Relaxed structures: I4/mmm MoSi2(001) on Ia-3 Mg3P2(100)

13 cells of MoSi2(001) on 1 of Mg3P2(100), with [2-30] along [001]; the film is strained by +3.8% and +3.8% in the plane and −0.5% along its normal. The learned potential PET-MAD placed the film on the substrate, for up to three pairs of terminations. DFT then relaxed up to 6 Å on each side of the interface, with the rest of the substrate held and the rest of the film rigid, and the same atoms of each slab alone.

The interface (96 Mg, 39 Mo, 64 P and 78 Si atoms), relaxed in r2SCAN+rVV10:
277
Lattice="11.9685 0 0 0 11.9685 0 0 0 50.4" pbc="T T F"
Mg 1.861 1.652 7.217
P 5.599 8.799 8.034
P 0.471 3.214 8.245
P 3.031 0.06 8.522
P 9.016 6.013 8.716
Mg 7.503 7.924 9.24
Mg 10.522 4.228 9.433
Mg 4.977 10.549 9.558
Mg 4.502 7.607 9.776
Mg 1.645 10.447 9.847
Mg 4.384 1.594 9.912
Mg 1.698 4.499 9.91
Mg 1.214 1.517 10.065
Mg 7.689 4.771 10.36
Mg 10.264 7.271 10.404
Mg 8.964 11.964 10.784
P 6.162 0.335 11.148
P 9.136 2.764 11.172
P 8.841 9.238 11.196
P 11.813 11.644 11.18
P 0.042 5.723 11.344
P 3.017 9.046 11.338
P 2.973 2.937 11.442
P 5.932 6.205 11.363
Mg 1.4 7.463 12.537
Mg 4.613 4.533 12.595
Mg 7.146 10.529 12.634
Mg 10.773 1.429 12.656
Mg 10.223 4.532 12.816
Mg 7.703 7.422 12.789
Mg 4.364 1.274 12.915
Mg 7.476 1.851 12.872
Mg 10.488 10.141 12.903
Mg 1.676 10.64 12.885
Mg 1.427 4.291 13.031
Mg 4.544 7.705 12.957
P 8.976 0 14.028
P 2.992 5.984 14.028
P 5.702 2.992 14.31
P 11.686 2.992 14.31
P 0.283 8.976 14.31
P 6.267 8.976 14.31
P 2.992 0 14.593
P 8.976 5.984 14.593
Mg 10.218 1.361 15.748
Mg 1.438 1.75 15.671
Mg 7.422 4.234 15.671
Mg 4.234 4.624 15.748
Mg 1.75 7.345 15.748
Mg 10.531 7.735 15.671
Mg 4.546 10.218 15.671
Mg 7.735 10.608 15.748
Mg 4.624 1.438 16.061
Mg 10.608 4.546 16.061
Mg 7.345 7.422 16.061
Mg 1.361 10.531 16.061
P 0 0.283 17.302
P 2.992 2.992 17.302
P 8.976 2.992 17.302
P 5.984 5.702 17.302
P 0 6.267 17.302
P 2.992 8.976 17.302
P 8.976 8.976 17.302
P 5.984 11.686 17.302
Mg 7.345 1.438 18.544
Mg 1.361 4.546 18.544
Mg 4.624 7.422 18.544
Mg 10.608 10.531 18.544
Mg 1.75 1.361 18.857
Mg 10.531 1.75 18.934
Mg 4.546 4.234 18.934
Mg 7.735 4.624 18.857
Mg 10.218 7.345 18.857
Mg 1.438 7.735 18.934
Mg 7.422 10.218 18.934
Mg 4.234 10.608 18.857
P 8.976 0 20.012
P 2.992 5.984 20.012
P 0.283 2.992 20.294
P 6.267 2.992 20.294
P 5.702 8.976 20.294
P 11.686 8.976 20.294
P 2.992 0 20.577
P 8.976 5.984 20.577
Mg 7.735 1.361 21.732
Mg 4.546 1.75 21.655
Mg 10.531 4.234 21.655
Mg 1.75 4.624 21.732
Mg 4.234 7.345 21.732
Mg 7.422 7.735 21.655
Mg 1.438 10.218 21.655
Mg 10.218 10.608 21.732
Mg 1.361 1.438 22.045
Mg 7.345 4.546 22.045
Mg 10.608 7.422 22.045
Mg 4.624 10.531 22.045
P 5.984 0.283 23.287
P 2.992 2.992 23.287
P 8.976 2.992 23.287
P 0 5.702 23.287
P 5.984 6.267 23.287
P 2.992 8.976 23.287
P 8.976 8.976 23.287
P 0 11.686 23.287
Mg 10.608 1.438 24.528
Mg 4.624 4.546 24.528
Mg 1.361 7.422 24.528
Mg 7.345 10.531 24.528
Mg 4.234 1.361 24.841
Mg 10.218 4.624 24.841
Mg 7.735 7.345 24.841
Mg 1.75 10.608 24.841
Mg 7.422 1.75 24.918
Mg 1.438 4.234 24.918
Mg 4.546 7.735 24.918
Mg 10.531 10.218 24.918
P 8.976 0 25.996
P 2.992 5.984 25.996
P 5.702 2.992 26.279
P 11.686 2.992 26.279
P 0.283 8.976 26.279
P 6.267 8.976 26.279
P 2.992 0 26.561
P 8.976 5.984 26.561
Mg 4.553 10.24 27.577
Mg 1.495 1.852 27.707
Mg 7.491 4.178 27.703
Mg 7.583 10.699 27.663
Mg 10.33 1.372 27.759
Mg 4.262 4.655 27.831
Mg 1.792 7.337 27.824
Mg 10.505 7.651 27.839
Mg 4.525 1.562 27.926
Mg 10.645 4.525 28
Mg 7.251 7.296 27.967
Mg 1.383 10.534 27.971
P 8.628 8.962 29.156
P 5.75 11.862 29.156
P 0.274 0.389 29.32
P 0.135 6.047 29.255
P 3.187 9.003 29.337
P 3.068 2.988 29.384
P 9.1 3.071 29.401
P 6.16 5.533 29.51
Mg 10.533 10.601 29.583
Mg 7.385 1.468 30.283
Mg 3.247 11.49 30.38
Mg 4.82 7.373 30.581
Mg 1.603 4.557 30.679
Mg 6.858 10.378 30.665
Mg 10.675 1.684 30.984
Mg 4.801 3.775 31.061
Mg 8.188 4.857 31.184
P 11.587 9.025 31.19
P 9.014 11.755 31.174
Mg 10.972 6.568 31.435
Mg 1.962 8.42 31.463
Mg 9.09 9.088 31.652
P 3.45 5.807 32.174
P 6.011 1.623 32.5
Si 4.137 0.182 32.834
Si 10.356 4.509 33.18
Si 8.72 6.956 33.167
Si 6.739 9.915 33.241
Si 2.132 10.788 33.227
Si 7.852 2.688 33.257
Si 2.987 3.556 33.325
Si 5.715 5.394 33.318
Si 1.272 6.205 33.331
Si 3.998 8.005 33.348
Si 9.337 11.67 33.336
Si 0.255 1.645 33.352
Si 11.32 8.995 33.365
Mo 7.156 0.287 34.524
Mo 2.507 1.153 34.499
Mo 9.972 2.104 34.464
Mo 5.296 3.079 34.451
Mo 0.768 3.951 34.502
Mo 8.101 4.854 34.486
Mo 10.895 6.686 34.544
Mo 6.254 7.604 34.503
Mo 1.696 8.533 34.508
Mo 9.004 9.425 34.544
Mo 4.43 10.352 34.533
Mo 11.749 11.298 34.52
Mo 3.473 5.795 34.604
Si 4.838 0.708 35.688
Si 10.401 4.388 35.742
Si 8.571 7.153 35.745
Si 0.249 1.631 35.787
Si 7.635 2.555 35.757
Si 3.017 3.449 35.793
Si 5.814 5.303 35.789
Si 1.19 6.246 35.813
Si 3.984 8.08 35.814
Si 11.311 8.996 35.812
Si 6.725 9.948 35.757
Si 2.115 10.839 35.755
Si 9.445 11.759 35.795
Si 7.152 0.256 37.077
Si 2.576 1.159 37.08
Si 9.934 2.098 37.072
Si 5.326 3.01 37.074
Si 0.731 3.943 37.077
Si 8.106 4.861 37.077
Si 3.495 5.772 37.135
Si 10.847 6.688 37.088
Si 6.262 7.619 37.074
Si 1.656 8.54 37.085
Si 9.007 9.451 37.089
Si 4.417 10.397 37.086
Si 11.775 11.293 37.069
Mo 4.872 0.713 38.363
Mo 0.268 1.633 38.363
Mo 7.633 2.554 38.363
Mo 3.03 3.474 38.363
Mo 10.395 4.395 38.363
Mo 5.792 5.316 38.363
Mo 1.189 6.236 38.363
Mo 8.554 7.157 38.363
Mo 3.951 8.078 38.363
Mo 11.316 8.998 38.363
Mo 6.713 9.919 38.363
Mo 2.11 10.84 38.363
Mo 9.475 11.76 38.363
Si 7.174 0.251 39.627
Si 2.571 1.171 39.627
Si 9.936 2.092 39.627
Si 5.333 3.013 39.627
Si 0.729 3.933 39.627
Si 8.095 4.854 39.627
Si 3.491 5.775 39.627
Si 10.857 6.695 39.627
Si 6.253 7.616 39.627
Si 1.65 8.537 39.627
Si 9.015 9.457 39.627
Si 4.412 10.378 39.627
Si 11.777 11.299 39.627
Si 4.876 0.71 40.901
Si 0.273 1.631 40.901
Si 7.638 2.552 40.901
Si 3.035 3.472 40.901
Si 10.4 4.393 40.901
Si 5.797 5.314 40.901
Si 1.193 6.234 40.901
Si 8.559 7.155 40.901
Si 3.955 8.076 40.901
Si 11.321 8.996 40.901
Si 6.717 9.917 40.901
Si 2.114 10.838 40.901
Si 9.479 11.758 40.901
Mo 7.176 0.253 42.173
Mo 2.573 1.173 42.173
Mo 9.938 2.094 42.173
Mo 5.335 3.015 42.173
Mo 0.732 3.935 42.173
Mo 8.097 4.856 42.173
Mo 3.494 5.777 42.173
Mo 10.859 6.697 42.173
Mo 6.256 7.618 42.173
Mo 1.652 8.539 42.173
Mo 9.018 9.459 42.173
Mo 4.414 10.38 42.173
Mo 11.78 11.301 42.173
Si 4.878 0.713 43.351
Si 0.274 1.634 43.351
Si 7.639 2.555 43.351
Si 3.036 3.475 43.351
Si 10.401 4.396 43.351
Si 5.798 5.316 43.351
Si 1.195 6.237 43.351
Si 8.56 7.158 43.351
Si 3.957 8.079 43.351
Si 11.322 8.999 43.351
Si 6.719 9.92 43.351
Si 2.115 10.841 43.351
Si 9.481 11.761 43.351

The strained slab of I4/mmm MoSi2(001) alone (39 Mo and 78 Si atoms), relaxed in r2SCAN+rVV10:
117
Lattice="11.9685 0 0 0 11.9685 0 0 0 23.04" pbc="T T F"
Si 4.999 0.737 6.54
Si 0.395 1.657 6.541
Si 7.76 2.578 6.541
Si 3.157 3.499 6.541
Si 10.523 4.42 6.541
Si 5.919 5.34 6.541
Si 1.316 6.261 6.541
Si 8.681 7.181 6.541
Si 4.078 8.102 6.541
Si 11.443 9.023 6.541
Si 6.84 9.943 6.54
Si 2.237 10.864 6.541
Si 9.602 11.785 6.54
Mo 7.3 0.277 7.685
Mo 2.697 1.197 7.685
Mo 10.062 2.118 7.685
Mo 5.459 3.038 7.685
Mo 0.856 3.959 7.685
Mo 8.221 4.88 7.685
Mo 3.618 5.801 7.685
Mo 10.983 6.721 7.685
Mo 6.38 7.642 7.685
Mo 1.776 8.562 7.685
Mo 9.142 9.483 7.685
Mo 4.538 10.404 7.685
Mo 11.903 11.324 7.685
Si 4.999 0.737 8.972
Si 0.395 1.658 8.972
Si 7.761 2.578 8.972
Si 3.157 3.499 8.972
Si 10.523 4.42 8.972
Si 5.919 5.34 8.972
Si 1.316 6.261 8.972
Si 8.681 7.182 8.972
Si 4.078 8.102 8.972
Si 11.443 9.023 8.972
Si 6.84 9.944 8.972
Si 2.237 10.864 8.972
Si 9.602 11.785 8.972
Si 7.3 0.276 10.238
Si 2.697 1.197 10.238
Si 10.062 2.118 10.238
Si 5.459 3.038 10.238
Si 0.856 3.959 10.238
Si 8.221 4.88 10.238
Si 3.618 5.8 10.238
Si 10.983 6.721 10.238
Si 6.38 7.642 10.238
Si 1.777 8.562 10.238
Si 9.142 9.483 10.238
Si 4.539 10.404 10.238
Si 11.904 11.324 10.238
Mo 4.999 0.737 11.525
Mo 0.396 1.658 11.525
Mo 7.761 2.578 11.525
Mo 3.158 3.499 11.525
Mo 10.523 4.42 11.525
Mo 5.919 5.34 11.525
Mo 1.316 6.261 11.525
Mo 8.681 7.181 11.525
Mo 4.078 8.102 11.525
Mo 11.443 9.023 11.525
Mo 6.84 9.943 11.525
Mo 2.237 10.864 11.525
Mo 9.602 11.785 11.525
Si 7.301 0.275 12.789
Si 2.698 1.196 12.789
Si 10.063 2.116 12.789
Si 5.46 3.037 12.789
Si 0.857 3.958 12.789
Si 8.222 4.878 12.789
Si 3.619 5.799 12.789
Si 10.984 6.72 12.789
Si 6.381 7.64 12.789
Si 1.777 8.561 12.789
Si 9.143 9.482 12.789
Si 4.539 10.402 12.789
Si 11.905 11.323 12.789
Si 5.003 0.735 14.063
Si 0.4 1.655 14.063
Si 7.765 2.576 14.063
Si 3.162 3.497 14.063
Si 10.527 4.417 14.063
Si 5.924 5.338 14.063
Si 1.321 6.259 14.063
Si 8.686 7.179 14.063
Si 4.083 8.1 14.063
Si 11.448 9.021 14.063
Si 6.845 9.941 14.063
Si 2.241 10.862 14.063
Si 9.607 11.783 14.063
Mo 7.304 0.277 15.335
Mo 2.7 1.198 15.335
Mo 10.066 2.119 15.335
Mo 5.462 3.039 15.335
Mo 0.859 3.96 15.335
Mo 8.224 4.88 15.335
Mo 3.621 5.801 15.335
Mo 10.986 6.722 15.335
Mo 6.383 7.643 15.335
Mo 1.78 8.563 15.335
Mo 9.145 9.484 15.335
Mo 4.542 10.405 15.335
Mo 11.907 11.325 15.335
Si 5.005 0.738 16.513
Si 0.402 1.658 16.513
Si 7.767 2.579 16.513
Si 3.164 3.5 16.513
Si 10.529 4.42 16.513
Si 5.926 5.341 16.513
Si 1.322 6.262 16.513
Si 8.688 7.182 16.513
Si 4.084 8.103 16.513
Si 11.449 9.024 16.513
Si 6.846 9.944 16.513
Si 2.243 10.865 16.513
Si 9.608 11.786 16.513

The interface (96 Mg, 39 Mo, 64 P and 78 Si atoms), relaxed in r2SCAN+rVV10:
277
Lattice="11.9685 0 0 0 11.9685 0 0 0 50.4" pbc="T T F"
Mg 1.485 1.611 7.167
Mg 4.47 10.342 7.163
P 2.983 11.966 8.041
P 0.35 3.331 8.182
P 5.632 8.647 8.193
P 8.976 5.99 8.549
Mg 10.392 4.217 9.436
Mg 7.565 7.767 9.432
Mg 4.261 1.356 9.793
Mg 1.698 4.597 9.781
Mg 4.291 7.371 9.788
Mg 1.712 10.609 9.794
Mg 0.852 1.823 10.227
Mg 5.124 10.152 10.235
Mg 7.656 4.766 10.255
Mg 10.297 7.209 10.256
P 5.912 0.278 11.233
P 2.979 2.977 11.219
P 9.076 2.985 11.238
P 3 8.988 11.218
P 8.88 8.987 11.239
P 0.073 11.697 11.235
P 0.076 5.738 11.264
P 5.911 6.229 11.268
Mg 10.562 1.402 12.506
Mg 4.61 4.517 12.513
Mg 1.372 7.45 12.514
Mg 7.386 10.569 12.505
Mg 7.442 1.782 12.706
Mg 10.511 10.192 12.709
Mg 10.22 4.593 12.783
Mg 7.734 7.379 12.785
Mg 4.261 1.326 12.854
Mg 1.426 4.266 12.937
Mg 4.558 7.702 12.937
Mg 1.722 10.645 12.854
P 8.976 0 13.956
P 2.992 5.984 13.956
P 5.702 2.992 14.238
P 11.686 2.992 14.238
P 0.283 8.976 14.238
P 6.267 8.976 14.238
P 2.992 0 14.521
P 8.976 5.984 14.521
Mg 1.438 1.75 15.599
Mg 7.422 4.234 15.599
Mg 10.531 7.735 15.599
Mg 4.546 10.218 15.599
Mg 10.218 1.361 15.676
Mg 4.234 4.624 15.676
Mg 1.75 7.345 15.676
Mg 7.735 10.608 15.676
Mg 4.624 1.438 15.989
Mg 10.608 4.546 15.989
Mg 7.345 7.422 15.989
Mg 1.361 10.531 15.989
P 0 0.283 17.23
P 2.992 2.992 17.23
P 8.976 2.992 17.23
P 5.984 5.702 17.23
P 0 6.267 17.23
P 2.992 8.976 17.23
P 8.976 8.976 17.23
P 5.984 11.686 17.23
Mg 7.345 1.438 18.472
Mg 1.361 4.546 18.472
Mg 4.624 7.422 18.472
Mg 10.608 10.531 18.472
Mg 1.75 1.361 18.785
Mg 7.735 4.624 18.785
Mg 10.218 7.345 18.785
Mg 4.234 10.608 18.785
Mg 10.531 1.75 18.862
Mg 4.546 4.234 18.862
Mg 1.438 7.735 18.862
Mg 7.422 10.218 18.862
P 8.976 0 19.94
P 2.992 5.984 19.94
P 0.283 2.992 20.222
P 6.267 2.992 20.222
P 5.702 8.976 20.222
P 11.686 8.976 20.222
P 2.992 0 20.505
P 8.976 5.984 20.505
Mg 4.546 1.75 21.583
Mg 10.531 4.234 21.583
Mg 7.422 7.735 21.583
Mg 1.438 10.218 21.583
Mg 7.735 1.361 21.66
Mg 1.75 4.624 21.66
Mg 4.234 7.345 21.66
Mg 10.218 10.608 21.66
Mg 1.361 1.438 21.973
Mg 7.345 4.546 21.973
Mg 10.608 7.422 21.973
Mg 4.624 10.531 21.973
P 5.984 0.283 23.215
P 2.992 2.992 23.215
P 8.976 2.992 23.215
P 0 5.702 23.215
P 5.984 6.267 23.215
P 2.992 8.976 23.215
P 8.976 8.976 23.215
P 0 11.686 23.215
Mg 10.608 1.438 24.456
Mg 4.624 4.546 24.456
Mg 1.361 7.422 24.456
Mg 7.345 10.531 24.456
Mg 4.234 1.361 24.769
Mg 7.422 1.75 24.846
Mg 1.438 4.234 24.846
Mg 10.218 4.624 24.769
Mg 7.735 7.345 24.769
Mg 4.546 7.735 24.846
Mg 10.531 10.218 24.846
Mg 1.75 10.608 24.769
P 8.976 0 25.924
P 2.992 5.984 25.924
P 5.702 2.992 26.207
P 11.686 2.992 26.207
P 0.283 8.976 26.207
P 6.267 8.976 26.207
P 2.992 0 26.489
P 8.976 5.984 26.489
Mg 1.427 1.726 27.518
Mg 10.574 7.67 27.537
Mg 4.556 10.24 27.531
Mg 10.197 1.404 27.633
Mg 7.441 4.241 27.569
Mg 4.208 4.622 27.698
Mg 1.822 7.358 27.717
Mg 7.745 10.575 27.734
Mg 4.522 1.444 27.945
Mg 10.673 4.617 27.94
Mg 7.301 7.35 27.941
Mg 1.455 10.525 27.962
P 0.04 0.296 29.073
P 9.031 8.768 29.132
P 5.884 11.692 29.057
P 9.039 3.174 29.221
P 2.834 3.01 29.256
P 6.005 5.583 29.334
P 0.03 6.353 29.328
P 3.145 8.966 29.297
Mg 7.312 1.491 29.953
Mg 10.718 10.421 30.139
Mg 1.189 4.544 30.643
Mg 4.765 7.36 30.648
Mg 10.467 1.722 30.735
Mg 1.63 1.307 30.821
Mg 4.504 3.99 30.891
Mg 10.097 7.041 30.945
Mg 1.456 8.011 30.944
Mg 4.471 10.678 30.88
P 8.851 11.832 30.925
Mg 7.881 4.82 31.004
Mg 7.889 9.542 31.183
P 2.958 5.954 31.931
P 5.758 1.895 32.018
P 0.328 10.13 32.24
Si 2.264 11.363 32.575
Si 9.927 4.597 32.922
Si 8.095 7.263 32.917
Si 10.427 8.976 32.914
Si 11.8 1.833 32.954
Si 7.53 2.881 32.988
Si 6.168 10.068 33.005
Si 4.226 0.777 33.105
Si 2.509 3.73 33.066
Si 5.268 5.555 33.081
Si 0.762 6.323 33.084
Si 3.484 8.159 33.082
Si 8.988 11.949 33.077
Mo 6.663 0.47 34.245
Mo 2.065 1.336 34.211
Mo 4.836 3.205 34.152
Mo 0.267 4.103 34.227
Mo 7.617 5.034 34.229
Mo 10.359 6.859 34.23
Mo 5.728 7.764 34.219
Mo 1.177 8.656 34.178
Mo 8.466 9.611 34.245
Mo 3.94 10.549 34.222
Mo 11.269 11.444 34.239
Mo 9.514 2.255 34.253
Mo 3.004 5.932 34.349
Si 1.608 11.005 35.419
Si 4.388 0.872 35.53
Si 11.751 1.76 35.485
Si 7.167 2.728 35.481
Si 2.539 3.625 35.527
Si 9.911 4.565 35.474
Si 5.335 5.465 35.531
Si 0.677 6.432 35.53
Si 8.063 7.323 35.477
Si 3.453 8.249 35.533
Si 10.806 9.152 35.465
Si 6.246 10.11 35.495
Si 9.004 11.906 35.526
Si 6.696 0.417 36.803
Si 2.07 1.318 36.809
Si 9.455 2.259 36.808
Si 4.848 3.185 36.803
Si 0.232 4.094 36.803
Si 7.625 5.022 36.801
Si 10.352 6.855 36.803
Si 5.766 7.779 36.799
Si 1.155 8.703 36.802
Si 8.52 9.606 36.807
Si 3.91 10.537 36.813
Si 11.294 11.448 36.804
Si 3.001 5.936 36.867
Mo 4.382 0.873 38.085
Mo 11.747 1.793 38.085
Mo 7.144 2.714 38.085
Mo 2.541 3.634 38.085
Mo 9.906 4.555 38.085
Mo 5.303 5.476 38.085
Mo 0.7 6.396 38.085
Mo 8.065 7.317 38.085
Mo 3.462 8.238 38.085
Mo 10.827 9.158 38.085
Mo 6.223 10.079 38.085
Mo 1.62 11 38.085
Mo 8.985 11.92 38.085
Si 6.685 0.411 39.349
Si 2.081 1.331 39.349
Si 9.447 2.252 39.349
Si 4.843 3.173 39.349
Si 0.24 4.093 39.349
Si 7.605 5.014 39.349
Si 3.002 5.935 39.349
Si 10.367 6.855 39.349
Si 5.764 7.776 39.349
Si 1.161 8.697 39.349
Si 8.526 9.617 39.349
Si 3.923 10.538 39.349
Si 11.288 11.459 39.349
Si 4.387 0.87 40.623
Si 11.752 1.791 40.623
Si 7.149 2.712 40.623
Si 2.545 3.632 40.623
Si 9.911 4.553 40.623
Si 5.307 5.474 40.623
Si 0.704 6.394 40.623
Si 8.069 7.315 40.623
Si 3.466 8.236 40.623
Si 10.831 9.156 40.623
Si 6.228 10.077 40.623
Si 1.625 10.997 40.623
Si 8.99 11.918 40.623
Mo 6.687 0.413 41.895
Mo 2.084 1.333 41.895
Mo 9.449 2.254 41.895
Mo 4.846 3.175 41.895
Mo 0.242 4.095 41.895
Mo 7.608 5.016 41.895
Mo 3.004 5.937 41.895
Mo 10.37 6.857 41.895
Mo 5.766 7.778 41.895
Mo 1.163 8.699 41.895
Mo 8.528 9.619 41.895
Mo 3.925 10.54 41.895
Mo 11.29 11.461 41.895
Si 4.388 0.873 43.074
Si 11.753 1.794 43.074
Si 7.15 2.715 43.074
Si 2.547 3.635 43.074
Si 9.912 4.556 43.074
Si 5.309 5.476 43.074
Si 0.706 6.397 43.074
Si 8.071 7.318 43.074
Si 3.467 8.238 43.074
Si 10.833 9.159 43.074
Si 6.229 10.08 43.074
Si 1.626 11 43.074
Si 8.991 11.921 43.074
